Relaxed structures from a DFT study of AlCl3 adsorbed on Mo(110), with half a layer of O in threefold hollows (2×1)

They can include metastable forms and reference structures, such as a clean host or a free molecule. Learned potentials proposed many of the starting structures, and made any amorphous part.

A slab (AlCl3Mo64O8), relaxed in r2SCAN+rVV10 with the first 32 atoms held:
76
Lattice="10.8912 0 0 -3.6304 10.2683 0 0 0 29" pbc="T T F"
Mo 0.908 1.284 5
Mo 3.63 1.284 5
Mo 6.353 1.284 5
Mo 9.076 1.284 5
Mo 0 3.851 5
Mo 2.723 3.851 5
Mo 5.446 3.851 5
Mo 8.168 3.851 5
Mo -0.908 6.418 5
Mo 1.815 6.418 5
Mo 4.538 6.418 5
Mo 7.261 6.418 5
Mo -1.815 8.985 5
Mo 0.908 8.985 5
Mo 3.63 8.985 5
Mo 6.353 8.985 5
Mo 0 0 7.223
Mo 2.723 0 7.223
Mo 5.446 0 7.223
Mo 8.168 0 7.223
Mo -0.908 2.567 7.223
Mo 1.815 2.567 7.223
Mo 4.538 2.567 7.223
Mo 7.261 2.567 7.223
Mo -1.815 5.134 7.223
Mo 0.908 5.134 7.223
Mo 3.63 5.134 7.223
Mo 6.353 5.134 7.223
Mo -2.723 7.701 7.223
Mo 0 7.701 7.223
Mo 2.723 7.701 7.223
Mo 5.446 7.701 7.223
Mo 3.617 1.296 9.427
Mo 9.07 1.289 9.447
Mo 2.702 3.87 9.423
Mo 8.147 3.868 9.418
Mo 1.797 6.433 9.435
Mo 7.248 6.433 9.427
Mo 0.889 8.998 9.418
Mo 6.332 9.006 9.446
Mo 0.907 1.292 9.493
Mo 6.357 1.286 9.481
Mo -0.007 3.86 9.478
Mo 5.439 3.86 9.477
Mo -0.912 6.425 9.485
Mo 4.537 6.429 9.481
Mo -1.831 9.004 9.492
Mo 3.623 8.983 9.483
Mo 5.348 0.065 11.625
Mo 4.426 2.658 11.619
Mo 9.871 2.681 11.6
Mo 3.518 5.196 11.62
Mo 8.972 5.203 11.634
Mo 2.588 7.81 11.621
Mo 8.047 7.796 11.635
Mo 8.201 0.023 11.729
Mo 10.811 0.026 11.718
Mo 1.837 2.529 11.684
Mo 7.262 2.549 11.679
Mo 0.928 5.102 11.701
Mo 6.376 5.111 11.69
Mo 0.03 7.667 11.698
Mo 5.457 7.657 11.678
Mo -0.875 10.239 11.688
O 1.383 0.931 12.83
O 6.725 0.937 12.806
O 0.41 3.476 12.799
O 5.848 3.494 12.797
O -0.524 6.045 12.809
O 4.916 6.028 12.782
O -1.396 8.609 12.806
O 4.079 8.554 12.984
Cl 9.522 0.41 14.031
Al 4.6 8.88 14.663
Cl 6.021 7.513 15.372
Cl 3.004 9.479 15.855

A slab (AlCl3Mo64O8), relaxed in r2SCAN+rVV10 with the first 32 atoms held:
76
Lattice="10.8912 0 0 -3.6304 10.2683 0 0 0 29" pbc="T T F"
Mo 0.908 1.284 5
Mo 3.63 1.284 5
Mo 6.353 1.284 5
Mo 9.076 1.284 5
Mo 0 3.851 5
Mo 2.723 3.851 5
Mo 5.446 3.851 5
Mo 8.168 3.851 5
Mo -0.908 6.418 5
Mo 1.815 6.418 5
Mo 4.538 6.418 5
Mo 7.261 6.418 5
Mo -1.815 8.985 5
Mo 0.908 8.985 5
Mo 3.63 8.985 5
Mo 6.353 8.985 5
Mo 0 0 7.223
Mo 2.723 0 7.223
Mo 5.446 0 7.223
Mo 8.168 0 7.223
Mo -0.908 2.567 7.223
Mo 1.815 2.567 7.223
Mo 4.538 2.567 7.223
Mo 7.261 2.567 7.223
Mo -1.815 5.134 7.223
Mo 0.908 5.134 7.223
Mo 3.63 5.134 7.223
Mo 6.353 5.134 7.223
Mo -2.723 7.701 7.223
Mo 0 7.701 7.223
Mo 2.723 7.701 7.223
Mo 5.446 7.701 7.223
Mo 3.621 1.309 9.409
Mo 9.073 1.287 9.438
Mo 2.702 3.875 9.412
Mo 8.155 3.859 9.431
Mo 1.785 6.438 9.428
Mo 7.247 6.428 9.435
Mo 0.886 8.999 9.424
Mo 0.904 1.293 9.478
Mo 6.352 1.287 9.48
Mo -0.014 3.864 9.485
Mo 5.447 3.857 9.478
Mo -0.927 6.438 9.501
Mo 4.532 6.427 9.474
Mo -1.828 9.002 9.507
Mo 3.625 8.991 9.48
Mo 6.35 9.003 9.452
Mo 5.329 0.084 11.629
Mo 4.435 2.647 11.61
Mo 9.887 2.621 11.629
Mo 3.498 5.202 11.615
Mo 8.971 5.182 11.648
Mo 2.571 7.786 11.627
Mo 2.755 0 11.654
Mo 10.751 0.043 11.734
Mo 7.288 2.526 11.697
Mo 1.839 2.556 11.659
Mo 0.918 5.115 11.69
Mo 6.343 5.074 11.668
Mo 5.427 7.645 11.679
Mo 0.005 7.683 11.71
Mo 7.978 7.668 11.676
Mo 4.537 10.223 11.686
O 6.754 0.904 12.809
O 1.449 0.987 12.809
O 0.404 3.483 12.794
O 5.84 3.461 12.802
O 4.907 6.018 12.789
O -0.487 6.05 12.818
O 4.01 8.591 12.797
O -1.38 8.699 12.965
Cl 7.763 6.74 14.28
Cl 6.772 9.905 14.358
Al -2.255 8.742 14.515
Cl -1.09 9.158 16.178

A slab (AlCl3Mo64O8), relaxed in r2SCAN+rVV10 with the first 32 atoms held:
76
Lattice="10.8912 0 0 -3.6304 10.2683 0 0 0 29" pbc="T T F"
Mo 0.908 1.284 5
Mo 3.63 1.284 5
Mo 6.353 1.284 5
Mo 9.076 1.284 5
Mo 0 3.851 5
Mo 2.723 3.851 5
Mo 5.446 3.851 5
Mo 8.168 3.851 5
Mo -0.908 6.418 5
Mo 1.815 6.418 5
Mo 4.538 6.418 5
Mo 7.261 6.418 5
Mo -1.815 8.985 5
Mo 0.908 8.985 5
Mo 3.63 8.985 5
Mo 6.353 8.985 5
Mo 0 0 7.223
Mo 2.723 0 7.223
Mo 5.446 0 7.223
Mo 8.168 0 7.223
Mo -0.908 2.567 7.223
Mo 1.815 2.567 7.223
Mo 4.538 2.567 7.223
Mo 7.261 2.567 7.223
Mo -1.815 5.134 7.223
Mo 0.908 5.134 7.223
Mo 3.63 5.134 7.223
Mo 6.353 5.134 7.223
Mo -2.723 7.701 7.223
Mo 0 7.701 7.223
Mo 2.723 7.701 7.223
Mo 5.446 7.701 7.223
Mo 3.614 1.303 9.432
Mo 9.057 1.295 9.431
Mo 2.708 3.869 9.419
Mo 8.159 3.866 9.432
Mo 1.798 6.431 9.401
Mo 7.241 6.443 9.438
Mo 0.892 8.999 9.42
Mo 0.906 1.297 9.481
Mo 6.343 1.3 9.491
Mo -0.002 3.854 9.477
Mo 5.444 3.857 9.485
Mo -0.917 6.429 9.482
Mo 4.523 6.414 9.458
Mo -1.83 9 9.506
Mo 3.633 8.989 9.479
Mo 6.344 8.998 9.465
Mo 5.322 0.085 11.63
Mo 9.866 2.599 11.634
Mo 4.407 2.652 11.633
Mo 6.375 5.135 11.628
Mo 3.508 5.245 11.576
Mo 8.968 5.256 11.644
Mo 2.628 7.787 11.605
Mo 10.731 0.081 11.685
Mo 1.84 2.52 11.679
Mo 7.289 2.565 11.72
Mo 0.937 5.087 11.672
Mo 0.05 7.666 11.666
Mo 8.118 7.709 11.703
Mo -0.888 10.226 11.685
Mo 4.496 10.265 11.682
Mo 5.432 7.681 11.757
O 1.354 0.927 12.81
O 6.725 0.947 12.812
O 0.383 3.46 12.78
O -0.459 6.034 12.802
O -1.29 8.605 12.818
O 3.977 8.644 12.815
O 5.872 3.514 12.962
O 5.002 5.924 13.004
Cl 6.864 8.598 13.64
Al 5.253 4.636 14.251
Cl 3.343 3.899 14.81
Cl 6.698 5.115 15.672

A slab (AlCl3Mo64O8), relaxed in r2SCAN+rVV10 with the first 32 atoms held:
76
Lattice="10.8912 0 0 -3.6304 10.2683 0 0 0 29" pbc="T T F"
Mo 0.908 1.284 5
Mo 3.63 1.284 5
Mo 6.353 1.284 5
Mo 9.076 1.284 5
Mo 0 3.851 5
Mo 2.723 3.851 5
Mo 5.446 3.851 5
Mo 8.168 3.851 5
Mo -0.908 6.418 5
Mo 1.815 6.418 5
Mo 4.538 6.418 5
Mo 7.261 6.418 5
Mo -1.815 8.985 5
Mo 0.908 8.985 5
Mo 3.63 8.985 5
Mo 6.353 8.985 5
Mo 0 0 7.223
Mo 2.723 0 7.223
Mo 5.446 0 7.223
Mo 8.168 0 7.223
Mo -0.908 2.567 7.223
Mo 1.815 2.567 7.223
Mo 4.538 2.567 7.223
Mo 7.261 2.567 7.223
Mo -1.815 5.134 7.223
Mo 0.908 5.134 7.223
Mo 3.63 5.134 7.223
Mo 6.353 5.134 7.223
Mo -2.723 7.701 7.223
Mo 0 7.701 7.223
Mo 2.723 7.701 7.223
Mo 5.446 7.701 7.223
Mo 3.613 1.303 9.432
Mo 9.057 1.294 9.431
Mo 2.707 3.869 9.419
Mo 8.159 3.866 9.432
Mo 1.798 6.431 9.401
Mo 7.241 6.443 9.438
Mo 0.892 9 9.42
Mo 0.906 1.297 9.481
Mo 6.343 1.3 9.491
Mo -0.002 3.854 9.477
Mo 5.444 3.857 9.485
Mo -0.917 6.429 9.482
Mo 4.523 6.414 9.457
Mo -1.83 8.999 9.507
Mo 3.633 8.989 9.48
Mo 6.344 8.998 9.465
Mo 5.322 0.085 11.629
Mo 9.866 2.599 11.634
Mo 4.407 2.653 11.632
Mo 6.375 5.135 11.629
Mo 3.508 5.246 11.575
Mo 8.967 5.256 11.644
Mo 2.628 7.787 11.605
Mo 10.731 0.081 11.686
Mo 1.84 2.52 11.68
Mo 7.289 2.564 11.72
Mo 0.938 5.087 11.672
Mo 0.049 7.666 11.666
Mo 8.117 7.708 11.704
Mo -0.888 10.226 11.685
Mo 4.497 10.265 11.682
Mo 5.432 7.679 11.758
O 1.354 0.927 12.811
O 6.726 0.947 12.812
O 0.383 3.46 12.78
O -0.459 6.034 12.803
O -1.29 8.605 12.818
O 3.976 8.644 12.816
O 5.87 3.514 12.961
O 5.001 5.923 13.005
Cl 6.863 8.598 13.64
Al 5.253 4.636 14.253
Cl 3.35 3.897 14.829
Cl 6.709 5.121 15.662

A slab (AlCl3Mo64O8), relaxed in rev-vdW-DF2 with the first 32 atoms held:
76
Lattice="10.9054 0 0 -3.6351 10.2817 0 0 0 29.0377" pbc="T T F"
Mo 0.909 1.286 5.007
Mo 3.635 1.286 5.007
Mo 6.361 1.286 5.007
Mo 9.088 1.286 5.007
Mo 0 3.856 5.007
Mo 2.727 3.856 5.007
Mo 5.453 3.856 5.007
Mo 8.179 3.856 5.007
Mo -0.909 6.426 5.007
Mo 1.817 6.426 5.007
Mo 4.544 6.426 5.007
Mo 7.27 6.426 5.007
Mo -1.817 8.997 5.007
Mo 0.909 8.997 5.007
Mo 3.635 8.997 5.007
Mo 6.361 8.997 5.007
Mo 0 0 7.232
Mo 2.727 0 7.232
Mo 5.453 0 7.232
Mo 8.179 0 7.232
Mo -0.909 2.57 7.232
Mo 1.817 2.57 7.232
Mo 4.544 2.57 7.232
Mo 7.27 2.57 7.232
Mo -1.817 5.141 7.232
Mo 0.909 5.141 7.232
Mo 3.635 5.141 7.232
Mo 6.361 5.141 7.232
Mo -2.727 7.711 7.232
Mo 0 7.711 7.232
Mo 2.727 7.711 7.232
Mo 5.453 7.711 7.232
Mo 3.62 1.293 9.441
Mo 9.065 1.312 9.423
Mo 2.71 3.867 9.447
Mo 8.146 3.877 9.439
Mo 7.246 6.442 9.434
Mo 0.905 9 9.45
Mo 6.352 9.024 9.419
Mo 0.909 1.293 9.489
Mo 6.346 1.298 9.496
Mo -0.008 3.865 9.486
Mo 5.432 3.876 9.514
Mo -0.915 6.432 9.492
Mo 1.813 6.444 9.463
Mo 4.529 6.441 9.52
Mo -1.82 9 9.492
Mo 3.629 9.005 9.49
Mo 5.354 0.063 11.645
Mo 10.8 0.089 11.625
Mo 9.862 2.646 11.63
Mo 8.931 5.233 11.643
Mo 8.059 7.804 11.642
Mo 1.802 2.517 11.681
Mo 4.434 2.62 11.656
Mo 7.271 2.56 11.701
Mo 0.881 5.091 11.69
Mo 3.442 5.118 11.701
Mo 6.357 5.13 11.724
Mo -0.009 7.671 11.695
Mo 5.478 7.72 11.659
Mo -0.888 10.247 11.707
Mo 4.56 10.28 11.669
Mo 2.584 7.754 11.754
O 1.309 0.899 12.826
O 6.771 0.922 12.819
O 0.371 3.458 12.814
O 5.869 3.49 12.842
O -0.528 6.035 12.822
O -1.413 8.619 12.833
O 4.184 8.705 12.833
O 4.995 6.155 12.987
Cl 3.206 4.223 14.301
Cl 2.213 7.393 14.371
Al 4.096 6.23 14.543
Cl 5.253 6.657 16.222

A slab (AlCl3Mo64O8), relaxed in vdW-DF2 with the first 32 atoms held:
76
Lattice="11.1831 0 0 -3.7277 10.5435 0 0 0 29.7772" pbc="T T F"
Mo 0.932 1.318 5.134
Mo 3.727 1.318 5.134
Mo 6.523 1.318 5.134
Mo 9.319 1.318 5.134
Mo 0 3.954 5.134
Mo 2.796 3.954 5.134
Mo 5.592 3.954 5.134
Mo 8.387 3.954 5.134
Mo -0.932 6.59 5.134
Mo 1.864 6.59 5.134
Mo 4.66 6.59 5.134
Mo 7.456 6.59 5.134
Mo -1.864 9.226 5.134
Mo 0.932 9.226 5.134
Mo 3.727 9.226 5.134
Mo 6.523 9.226 5.134
Mo 0 0 7.417
Mo 2.796 0 7.417
Mo 5.592 0 7.417
Mo 8.387 0 7.417
Mo -0.932 2.636 7.417
Mo 1.864 2.636 7.417
Mo 4.66 2.636 7.417
Mo 7.456 2.636 7.417
Mo -1.864 5.272 7.417
Mo 0.932 5.272 7.417
Mo 3.727 5.272 7.417
Mo 6.523 5.272 7.417
Mo -2.796 7.907 7.417
Mo 0 7.907 7.417
Mo 2.796 7.907 7.417
Mo 5.592 7.907 7.417
Mo 0.932 1.325 9.738
Mo 3.709 1.331 9.684
Mo 6.519 1.33 9.733
Mo 9.302 1.347 9.666
Mo 0.001 3.963 9.735
Mo 2.775 3.959 9.679
Mo 5.582 3.966 9.748
Mo 8.36 3.976 9.681
Mo -0.936 6.598 9.734
Mo 1.845 6.619 9.688
Mo 7.429 6.607 9.68
Mo -1.864 9.23 9.74
Mo 0.93 9.233 9.696
Mo 3.726 9.235 9.735
Mo 6.513 9.248 9.671
Mo 4.652 6.608 9.754
Mo 5.465 0.072 11.939
Mo 11.062 0.091 11.929
Mo 10.116 2.712 11.934
Mo 3.559 5.335 11.893
Mo 9.158 5.362 11.941
Mo 1.896 2.582 12.015
Mo 7.484 2.607 12.003
Mo 4.533 2.7 11.959
Mo 0.945 5.212 11.994
Mo 6.544 5.239 12.029
Mo 0.011 7.855 12
Mo 5.622 7.881 11.984
Mo 8.243 7.987 11.956
Mo -0.891 10.496 12.015
Mo 4.7 10.52 11.975
Mo 2.631 7.929 12.067
O 1.342 0.92 13.125
O 6.944 0.933 13.103
O 0.396 3.546 13.118
O 5.997 3.559 13.125
O -0.537 6.179 13.114
O -1.458 8.827 13.126
O 4.239 8.915 13.112
O 5.069 6.179 13.297
Cl 2.474 7.134 14.744
Al 4.605 6.384 15.06
Cl 5.946 7.813 15.893
Cl 4.418 4.487 15.997

A slab (AlCl3Mo64O8), relaxed in rev-vdW-DF2 with the first 32 atoms held:
76
Lattice="10.9054 0 0 -3.6351 10.2817 0 0 0 29.0377" pbc="T T F"
Mo 0.909 1.286 5.007
Mo 3.635 1.286 5.007
Mo 6.361 1.286 5.007
Mo 9.088 1.286 5.007
Mo 0 3.856 5.007
Mo 2.727 3.856 5.007
Mo 5.453 3.856 5.007
Mo 8.179 3.856 5.007
Mo -0.909 6.426 5.007
Mo 1.817 6.426 5.007
Mo 4.544 6.426 5.007
Mo 7.27 6.426 5.007
Mo -1.817 8.997 5.007
Mo 0.909 8.997 5.007
Mo 3.635 8.997 5.007
Mo 6.361 8.997 5.007
Mo 0 0 7.232
Mo 2.727 0 7.232
Mo 5.453 0 7.232
Mo 8.179 0 7.232
Mo -0.909 2.57 7.232
Mo 1.817 2.57 7.232
Mo 4.544 2.57 7.232
Mo 7.27 2.57 7.232
Mo -1.817 5.141 7.232
Mo 0.909 5.141 7.232
Mo 3.635 5.141 7.232
Mo 6.361 5.141 7.232
Mo -2.727 7.711 7.232
Mo 0 7.711 7.232
Mo 2.727 7.711 7.232
Mo 5.453 7.711 7.232
Mo 3.616 1.304 9.441
Mo 9.068 1.299 9.443
Mo 2.71 3.875 9.429
Mo 8.166 3.873 9.444
Mo 1.799 6.439 9.413
Mo 7.25 6.453 9.447
Mo 0.891 9.012 9.431
Mo 0.905 1.299 9.493
Mo 6.35 1.302 9.504
Mo -0.004 3.859 9.49
Mo 5.45 3.862 9.494
Mo -0.92 6.438 9.496
Mo 4.53 6.424 9.469
Mo -1.834 9.012 9.517
Mo 3.637 9 9.491
Mo 6.352 9.011 9.476
Mo 5.325 0.093 11.645
Mo 4.411 2.664 11.641
Mo 6.375 5.146 11.635
Mo 3.51 5.254 11.598
Mo 2.627 7.801 11.62
Mo 8.129 0.003 11.693
Mo 10.743 0.085 11.704
Mo 1.832 2.529 11.689
Mo 7.288 2.576 11.735
Mo 9.873 2.614 11.651
Mo 0.932 5.098 11.683
Mo 8.978 5.265 11.662
Mo 0.044 7.681 11.678
Mo 8.129 7.727 11.712
Mo -0.899 10.246 11.694
Mo 5.432 7.7 11.767
O 1.358 0.933 12.836
O 6.736 0.95 12.838
O 0.388 3.467 12.806
O -0.455 6.044 12.828
O -1.288 8.62 12.842
O 3.983 8.658 12.84
O 5.879 3.523 12.987
O 5.01 5.947 13.017
Cl 6.873 8.611 13.652
Al 5.262 4.658 14.288
Cl 3.333 3.956 14.858
Cl 6.723 5.147 15.706

A slab (AlCl3Mo64O8), relaxed in vdW-DF2 with the first 32 atoms held:
76
Lattice="11.1831 0 0 -3.7277 10.5435 0 0 0 29.7772" pbc="T T F"
Mo 0.932 1.318 5.134
Mo 3.727 1.318 5.134
Mo 6.523 1.318 5.134
Mo 9.319 1.318 5.134
Mo 0 3.954 5.134
Mo 2.796 3.954 5.134
Mo 5.592 3.954 5.134
Mo 8.387 3.954 5.134
Mo -0.932 6.59 5.134
Mo 1.864 6.59 5.134
Mo 4.66 6.59 5.134
Mo 7.456 6.59 5.134
Mo -1.864 9.226 5.134
Mo 0.932 9.226 5.134
Mo 3.727 9.226 5.134
Mo 6.523 9.226 5.134
Mo 0 0 7.417
Mo 2.796 0 7.417
Mo 5.592 0 7.417
Mo 8.387 0 7.417
Mo -0.932 2.636 7.417
Mo 1.864 2.636 7.417
Mo 4.66 2.636 7.417
Mo 7.456 2.636 7.417
Mo -1.864 5.272 7.417
Mo 0.932 5.272 7.417
Mo 3.727 5.272 7.417
Mo 6.523 5.272 7.417
Mo -2.796 7.907 7.417
Mo 0 7.907 7.417
Mo 2.796 7.907 7.417
Mo 5.592 7.907 7.417
Mo 0.929 1.331 9.738
Mo 3.708 1.338 9.68
Mo 6.517 1.335 9.746
Mo 9.296 1.331 9.681
Mo 0.001 3.956 9.733
Mo 2.781 3.974 9.67
Mo 5.595 3.959 9.739
Mo 8.382 3.97 9.69
Mo -0.942 6.605 9.737
Mo 1.843 6.605 9.65
Mo 4.647 6.589 9.712
Mo 7.432 6.618 9.687
Mo 0.918 9.242 9.673
Mo 3.733 9.227 9.735
Mo 6.517 9.238 9.726
Mo -1.875 9.239 9.762
Mo 5.445 0.1 11.941
Mo 4.512 2.72 11.94
Mo 6.546 5.264 11.928
Mo 3.586 5.397 11.887
Mo 2.689 7.987 11.92
Mo 10.993 0.106 12.003
Mo 1.912 2.586 11.996
Mo 7.496 2.635 12.046
Mo 10.118 2.656 11.957
Mo 0.976 5.215 11.983
Mo 9.188 5.425 11.956
Mo 0.07 7.865 11.978
Mo 8.322 7.899 12.025
Mo -0.897 10.494 11.997
Mo 4.626 10.53 11.996
Mo 5.593 7.876 12.078
O 1.397 0.948 13.127
O 6.911 0.966 13.135
O 0.388 3.541 13.097
O -0.456 6.185 13.124
O -1.319 8.83 13.133
O 4.084 8.861 13.137
O 6.003 3.61 13.3
O 5.128 6.041 13.349
Cl 7.063 8.801 14.059
Al 5.448 4.764 14.644
Cl 3.592 4.065 15.44
Cl 7.054 5.274 15.925

A slab (Mo64O8), relaxed in vdW-DF2 with the first 32 atoms held:
72
Lattice="11.1831 0 0 -3.7277 10.5435 0 0 0 29.7772" pbc="T T F"
Mo 0.932 1.318 5.134
Mo 3.727 1.318 5.134
Mo 6.523 1.318 5.134
Mo 9.319 1.318 5.134
Mo 0 3.954 5.134
Mo 2.796 3.954 5.134
Mo 5.592 3.954 5.134
Mo 8.387 3.954 5.134
Mo -0.932 6.59 5.134
Mo 1.864 6.59 5.134
Mo 4.66 6.59 5.134
Mo 7.456 6.59 5.134
Mo -1.864 9.226 5.134
Mo 0.932 9.226 5.134
Mo 3.727 9.226 5.134
Mo 6.523 9.226 5.134
Mo 0 0 7.417
Mo 2.796 0 7.417
Mo 5.592 0 7.417
Mo 8.387 0 7.417
Mo -0.932 2.636 7.417
Mo 1.864 2.636 7.417
Mo 4.66 2.636 7.417
Mo 7.456 2.636 7.417
Mo -1.864 5.272 7.417
Mo 0.932 5.272 7.417
Mo 3.727 5.272 7.417
Mo 6.523 5.272 7.417
Mo -2.796 7.907 7.417
Mo 0 7.907 7.417
Mo 2.796 7.907 7.417
Mo 5.592 7.907 7.417
Mo 0.928 1.326 9.739
Mo 3.707 1.333 9.683
Mo 6.52 1.326 9.739
Mo 9.298 1.335 9.681
Mo -0.004 3.961 9.739
Mo 2.776 3.97 9.684
Mo 5.589 3.962 9.739
Mo 8.367 3.97 9.681
Mo -0.937 6.597 9.739
Mo 1.842 6.605 9.683
Mo 4.657 6.599 9.739
Mo 7.435 6.607 9.681
Mo -1.868 9.233 9.739
Mo 0.912 9.241 9.684
Mo 3.724 9.234 9.739
Mo 6.503 9.243 9.681
Mo 5.46 0.087 11.945
Mo 11.052 0.089 11.943
Mo 4.53 2.719 11.946
Mo 10.122 2.724 11.943
Mo 3.596 5.359 11.944
Mo 9.189 5.361 11.943
Mo 2.665 7.99 11.946
Mo 8.258 7.996 11.943
Mo 1.898 2.6 12.013
Mo 7.487 2.601 12.01
Mo 0.964 5.235 12.012
Mo 6.555 5.236 12.01
Mo 0.034 7.871 12.014
Mo 5.622 7.872 12.009
Mo -0.899 10.508 12.012
Mo 4.691 10.508 12.011
O 1.341 0.93 13.13
O 6.933 0.932 13.13
O 0.409 3.565 13.131
O 5.999 3.567 13.13
O -0.524 6.201 13.131
O 5.07 6.203 13.128
O -1.457 8.837 13.13
O 4.134 8.836 13.129
